Relaxed surfaces of MgTiV2O8 (C2/m)

Miller indices refer to the conventional cell with roughly a = 8.3 Å, b = 5.6 Å, c = 6.2 Å, beta = 90.3°. A slab's termination, or an adsorbate's site, needn't be the most stable one. Unless it was free, the lattice is the bulk crystal's, which may come from another functional.

A (11-2) slab (4 Mg, 32 O, 4 Ti and 8 V atoms), relaxed in r2SCAN:
48
Lattice="5.0146 0 0 -1.38 11.1134 0 0 0 24.1532" pbc="T T F"
O 1.609 4.371 6.935
O 3.513 2.043 7.143
O 2.009 10.005 7.533
V 2.131 2.779 7.676
O 1.244 7.212 7.757
O 1.049 1.549 7.939
Mg 4.42 0.535 8.063
Ti 1.869 5.526 8.311
V 1.265 8.838 8.438
O 3.57 6.148 8.757
O -0.343 9.39 8.925
O 2.481 3.651 9.128
O 2.161 8.707 9.857
O 0.961 5.528 10.016
O 4.441 0.209 10.141
V -0.675 6.117 10.304
O 0.145 2.844 10.525
Ti 3.764 9.545 10.554
Mg 1.901 3.836 11.017
O -0.709 7.657 11.139
V 4.431 1.616 11.285
O 3.589 5.047 11.261
O 0.28 10.259 11.472
O 2.817 2.095 11.765
O 2.816 9.476 12.388
O 0.338 1.312 12.681
O 2.044 6.523 12.892
V 1.202 9.955 12.868
O 1.327 3.914 13.014
Mg 3.732 7.734 13.136
Ti 1.869 2.026 13.599
O 0.473 8.726 13.628
V 1.293 5.453 13.849
O 2.572 0.248 14.012
O -0.343 6.043 14.137
O 3.472 2.864 14.296
O 3.152 7.92 15.025
O 0.961 2.181 15.228
O 2.063 5.423 15.396
V 4.368 2.733 15.716
Ti 3.764 6.045 15.842
Mg 1.213 11.036 16.09
O -0.431 10.022 16.214
O 4.389 4.358 16.396
V 3.502 8.792 16.477
O 3.624 1.566 16.62
O 2.12 9.528 17.01
O 4.024 7.2 17.218

A (112) slab (4 Mg, 32 O, 4 Ti and 8 V atoms), relaxed in r2SCAN:
48
Lattice="5.0146 0 0 1.1388 11.2488 0 0 0 25.8852" pbc="T T F"
O 3.827 10.119 7.17
O 0.936 0.575 8.437
O 3.543 2.797 8.355
O 2.374 5.438 8.549
V 3.384 10.618 8.601
Ti 4.764 1.708 9.217
O 3.505 0.241 9.349
V 2.534 3.93 9.271
Mg 3.015 7.083 9.365
O 3.191 9.118 9.65
O 0.953 3.201 9.684
O 4.849 6.55 9.856
O 3.346 4.18 10.681
O 4.52 1.654 11.14
O 2.079 7.382 11.145
O 1.315 10.133 11.213
V 5.443 6.865 11.357
Mg 5.033 3.552 11.62
Ti 2.925 9.168 11.588
V 4.274 0.104 11.95
O 4.523 8.131 11.988
O 3.742 10.775 12.206
O 5.418 5.433 12.381
O 1.719 2.788 12.473
O 4.932 0.32 13.412
O 2.372 8.924 13.504
O 4.048 3.583 13.68
V 2.377 3.004 13.935
O 3.267 6.227 13.897
Ti 4.864 5.189 14.297
Mg 2.757 10.806 14.265
V 2.347 7.492 14.528
O 2.131 1.454 14.745
O 1.46 4.224 14.672
O 5.711 6.975 14.74
O 4.444 10.177 15.204
O 2.941 7.808 16.029
O 4.598 5.239 16.235
O 1.823 11.157 16.202
O 3.146 2.867 16.537
Mg 4.775 7.274 16.521
V 5.256 10.427 16.615
Ti 1.887 1.401 16.668
V 4.406 3.739 17.284
O 5.416 8.919 17.337
O 0.701 2.534 17.448
O 3.108 0.311 17.53
O 3.962 4.238 18.715

A (10-1) slab (5 Mg, 40 O, 5 Ti and 10 V atoms), relaxed in r2SCAN:
60
Lattice="5.6091 0 0 0 10.2595 0 0 0 27.114" pbc="T T F"
O 0 3.605 7.121
O 0 8.582 7.437
O 1.435 6.147 7.541
O 4.174 6.147 7.541
V 0 7.003 7.976
Ti 2.805 5.362 8.592
V 0 3.368 8.688
Mg 0 10.098 8.674
O 0 1.706 8.951
O 1.529 4.104 9.38
O 4.08 4.104 9.38
O 0 7.109 9.703
O 2.805 6.66 9.895
O 2.805 1.488 9.962
O 1.335 9.411 10.041
O 4.274 9.411 10.041
V 2.805 10.243 10.569
Mg 2.805 3.295 10.884
Ti 0 8.382 11.083
V 2.805 6.605 11.598
O 2.805 5.046 12.03
O 2.805 0.071 12.249
O 1.336 7.402 12.162
O 4.273 7.402 12.162
O 0 9.813 12.411
O 1.478 2.489 12.475
O 4.131 2.489 12.475
O 0 4.849 12.46
V 0 3.316 13.015
Ti 2.805 1.49 13.557
Mg 0 6.62 13.557
V 0 9.924 14.099
O 1.478 0.491 14.639
O 4.131 0.491 14.639
O 0 3.427 14.703
O 0 8.391 14.654
O 2.805 2.909 14.865
O 1.336 5.838 14.952
O 4.273 5.838 14.952
O 2.805 8.194 15.084
V 2.805 6.634 15.516
Ti 0 4.857 16.031
Mg 2.805 9.944 16.23
V 2.805 2.996 16.544
O 1.335 3.829 17.073
O 4.274 3.829 17.073
O 2.805 1.492 17.152
O 2.805 6.58 17.219
O 0 6.13 17.411
O 1.529 9.135 17.734
O 4.08 9.135 17.734
O 0 1.274 18.163
Mg 0 3.141 18.44
V 0 9.871 18.426
Ti 2.805 7.878 18.522
V 0 6.236 19.138
O 1.435 7.093 19.573
O 4.174 7.093 19.573
O 0 4.658 19.677
O 0 9.634 19.993
